Relaxed structures: Ba(110) on Ti2N(110) (anti-rutile structure)

The metal film is strained to fit the substrate, and the learned potential PET-MAD placed it. DFT then relaxed the substrate's upper half and the film's two nearest planes, with the rest of the film rigid.

The strained film alone (24 Ba atoms), relaxed in r2SCAN+rVV10:
24
Lattice="-6.9649 0 0 0 -15.0929 0 0 0 34.2381" pbc="T T F"
Ba -0.007 -12.962 17.984
Ba -0.007 -7.941 17.981
Ba -0.007 -2.906 17.985
Ba -3.489 -10.451 18.237
Ba -3.489 -5.426 18.231
Ba -3.489 -0.384 18.23
Ba -0.009 -10.45 21.533
Ba -0.009 -5.42 21.529
Ba -0.009 -0.388 21.529
Ba -3.492 -12.966 21.64
Ba -3.491 -7.934 21.639
Ba -3.492 -2.903 21.637
Ba -0.015 -12.963 25.171
Ba -3.497 -10.448 25.171
Ba -0.015 -7.932 25.171
Ba -3.497 -5.417 25.171
Ba -0.015 -2.901 25.171
Ba -3.497 -0.386 25.171
Ba -3.497 -12.963 28.713
Ba -0.015 -10.448 28.713
Ba -3.497 -7.932 28.713
Ba -0.015 -5.417 28.713
Ba -3.497 -2.901 28.713
Ba -0.015 -0.386 28.713

The substrate's slab alone (30 N and 60 Ti atoms), relaxed in r2SCAN+rVV10:
90
Lattice="-6.9649 0 0 0 -15.0929 0 0 0 34.2381" pbc="T T F"
Ti -3.482 -12.077 5.5
Ti -3.482 -9.058 5.5
Ti -3.482 -6.04 5.5
Ti -3.482 -3.021 5.5
Ti -3.482 -0.003 5.5
N -0.001 -12.076 6.722
N -0.001 -9.058 6.722
N -0.001 -6.039 6.722
N -0.001 -3.02 6.722
N -0.001 -0.002 6.722
Ti -5.59 -13.586 6.793
N -3.484 -13.586 6.791
Ti -1.378 -13.585 6.791
Ti -5.59 -10.567 6.793
N -3.484 -10.567 6.791
Ti -1.378 -10.567 6.791
Ti -5.59 -7.548 6.793
N -3.484 -7.548 6.791
Ti -1.378 -7.548 6.791
Ti -5.59 -4.53 6.793
N -3.484 -4.53 6.791
Ti -1.378 -4.529 6.791
Ti -5.59 -1.511 6.793
N -3.484 -1.511 6.791
Ti -1.378 -1.511 6.791
Ti -3.483 -12.076 8.202
Ti -3.483 -9.057 8.202
Ti -3.483 -6.038 8.202
Ti -3.483 -3.02 8.202
Ti -3.483 -0.001 8.202
Ti -0.001 -12.075 8.864
Ti -0.001 -9.056 8.864
Ti -0.001 -6.037 8.864
Ti -0.001 -3.019 8.864
Ti -0.001 0 8.864
Ti -4.898 -13.584 10.272
Ti -2.067 -13.584 10.272
N 0 -13.584 10.272
N -3.482 -12.074 10.272
Ti -4.898 -10.565 10.272
Ti -2.067 -10.565 10.272
N 0 -10.565 10.272
N -3.482 -9.056 10.272
Ti -4.898 -7.546 10.272
Ti -2.067 -7.546 10.272
N 0 -7.546 10.272
N -3.482 -6.037 10.272
Ti -4.898 -4.528 10.272
Ti -2.067 -4.528 10.272
N 0 -4.528 10.272
N -3.482 -3.019 10.272
Ti -4.898 -1.509 10.272
Ti -2.067 -1.509 10.272
N 0 -1.509 10.272
N -3.482 0 10.272
Ti 0 -12.075 11.679
Ti 0 -9.056 11.679
Ti 0 -6.037 11.679
Ti 0 -3.019 11.679
Ti 0 0 11.679
Ti -3.483 -12.076 12.34
Ti -3.483 -9.057 12.34
Ti -3.483 -6.038 12.34
Ti -3.483 -3.02 12.34
Ti -3.483 -0.001 12.34
N -3.482 -13.586 13.75
N -3.482 -10.567 13.75
N -3.482 -7.548 13.75
N -3.482 -4.53 13.75
N -3.482 -1.511 13.75
Ti -5.588 -13.585 13.752
Ti -1.377 -13.585 13.752
N 0 -12.076 13.821
Ti -5.588 -10.567 13.752
Ti -1.377 -10.567 13.752
N 0 -9.057 13.821
Ti -5.588 -7.548 13.752
Ti -1.377 -7.548 13.752
N 0 -6.039 13.821
Ti -5.588 -4.53 13.752
Ti -1.377 -4.529 13.752
N 0 -3.02 13.821
Ti -5.588 -1.511 13.752
Ti -1.377 -1.511 13.752
N 0 -0.002 13.821
Ti -3.483 -12.077 15.042
Ti -3.483 -9.058 15.042
Ti -3.483 -6.04 15.042
Ti -3.483 -3.021 15.042
Ti -3.483 -0.002 15.042

The strained film alone (24 Ba atoms), relaxed in r2SCAN+rVV10:
24
Lattice="-6.9649 0 0 0 -15.0929 0 0 0 34.2381" pbc="T T F"
Ba -0.278 -12.828 17.364
Ba -3.76 -10.312 17.364
Ba -0.278 -7.797 17.364
Ba -3.76 -5.281 17.364
Ba -0.278 -2.766 17.364
Ba -3.76 -0.25 17.364
Ba -3.769 -12.837 20.801
Ba -0.287 -10.321 20.801
Ba -3.769 -7.806 20.801
Ba -0.287 -5.29 20.801
Ba -3.769 -2.775 20.801
Ba -0.287 -0.259 20.801
Ba -0.285 -12.827 24.394
Ba -3.768 -10.311 24.394
Ba -0.285 -7.796 24.394
Ba -3.768 -5.28 24.394
Ba -0.285 -2.765 24.394
Ba -3.768 -0.249 24.394
Ba -3.768 -12.827 27.936
Ba -0.285 -10.311 27.936
Ba -3.768 -7.796 27.936
Ba -0.285 -5.28 27.936
Ba -3.768 -2.765 27.936
Ba -0.285 -0.249 27.936
